Relaxed structures from a DFT study of the aqueous cleavage of the Si-O bond of SiF3-OSi(OH)F2 (a cluster model of SiO2) by OH⁻; 3 further explicit waters

They can include metastable forms and fragments. Learned potentials proposed many of the starting structures.

The reactants' complex (5 F, 8 H, 6 O and 2 Si atoms, charge -1, singlet), relaxed in B3LYP-D4 in a continuum of water:
21
pbc="F F F"
O 0.088 -0.924 1.036
Si 0.59 0.25 1.927
F 2.016 0.004 2.628
F -0.366 0.604 3.172
O 0.775 1.681 1.14
Si 0.66 2.631 -0.115
F 1.547 2.143 -1.332
F -0.826 2.762 -0.646
F 1.147 4.093 0.251
O -2.201 -0.384 -0.444
O -0.733 -0.024 -2.851
O 1.182 -1.321 -1.391
O -0.858 -3.289 1.925
H -0.517 -2.414 1.604
H -1.8 -0.195 -1.319
H 0.04 -0.441 -2.393
H -0.458 0.886 -3.033
H 2.069 -0.933 -1.376
H 0.823 -1.188 -0.472
H -1.421 -0.598 0.119
H -1.759 -3.343 1.572

The products' complex (5 F, 8 H, 6 O and 2 Si atoms, charge -1, singlet), relaxed in B3LYP-D4 in a continuum of water:
21
pbc="F F F"
O -0.786 -2.134 1.113
Si -1.203 -0.85 1.971
F -2.473 -1.294 2.846
F -0.117 -0.479 3.09
O -1.535 0.504 1.171
Si 1.715 -0.49 -1.174
F 1.785 -0.291 0.515
F 3.356 -0.558 -1.219
F 1.672 -0.768 -2.854
O 0.843 -1.91 -0.906
O -1.77 0.55 -1.422
O 0.359 2.559 0.795
O 0.962 0.979 -1.394
H 0.864 1.534 -0.583
H 0.559 -2.369 -1.71
H 1.033 2.586 1.491
H -0.308 1.917 1.115
H -1.706 0.504 0.173
H -2.283 1.304 -1.753
H -0.826 0.768 -1.609
H -0.141 -2.062 0.343

An intermediate (5 F, 8 H, 6 O and 2 Si atoms, charge -1, singlet), relaxed in B3LYP-D4 in a continuum of water:
21
pbc="F F F"
O 0.016 1.702 1.725
Si -1.171 1.917 0.681
F -2.486 1.103 1.117
F -1.616 3.452 0.807
O -0.855 1.643 -0.861
Si -0.536 0.454 -1.982
F -1.807 -0.101 -2.852
F -0.241 1.621 -3.175
F -0.847 -0.776 -0.823
O -1.101 -2.085 1.573
O 1.158 -0.569 2.118
O 0.994 -0.189 -2.173
O 2.609 -1.072 -0.143
H 1.712 -0.772 1.322
H -1.873 -1.743 2.05
H 0.483 0.803 1.866
H 0.389 -1.183 2.045
H 2.021 -0.801 -0.888
H 1.535 0.274 -2.83
H -1.141 -1.657 0.694
H 2.757 -2.021 -0.271

An intermediate (5 F, 8 H, 6 O and 2 Si atoms, charge -1, singlet), relaxed in B3LYP-D4 in a continuum of water:
21
pbc="F F F"
O -1.135 -0.082 -1.607
Si -1.113 -1.434 -0.821
F -2.364 -1.581 0.197
F -1.307 -2.725 -1.778
O 0.196 -1.779 0.066
Si 1.6 -1.469 0.831
F 1.995 -3.074 1.066
F 1.539 -1.237 2.444
F 2.929 -1.262 -0.091
O -0.611 1.425 1.902
O -2.175 1.949 -0.238
O 1.099 1.277 -1.68
O 1.422 0.365 0.718
H -1.812 1.219 -0.819
H -1.092 0.781 2.444
H -1.231 1.656 1.156
H -1.915 2.776 -0.67
H 1.706 0.908 -2.339
H 0.239 0.761 -1.777
H 1.399 0.753 -0.224
H 0.632 0.772 1.221

An intermediate (5 F, 8 H, 6 O and 2 Si atoms, charge -1, singlet), relaxed in B3LYP-D4 in a continuum of water:
21
pbc="F F F"
O 0.889 -0.605 -2.273
Si 0.017 0.752 -2.282
F 0.64 1.722 -3.411
F -1.42 0.395 -2.916
O -0.081 1.564 -0.931
Si -0.819 1.452 0.644
F -0.48 3.057 1.014
F -2.336 1.839 -0.013
F -1.575 1.189 2.153
O -1.361 -0.401 0.171
O -0.111 -2.517 1.141
O 0.667 0.803 1.277
O 1.986 -1.113 0.084
H 1.368 -0.845 -1.428
H -2.319 -0.544 0.2
H -0.92 -1.187 0.618
H -0.061 -2.558 2.109
H 2.946 -1.057 0.196
H 0.6 0.609 2.222
H 1.584 -0.331 0.576
H 0.784 -2.226 0.849
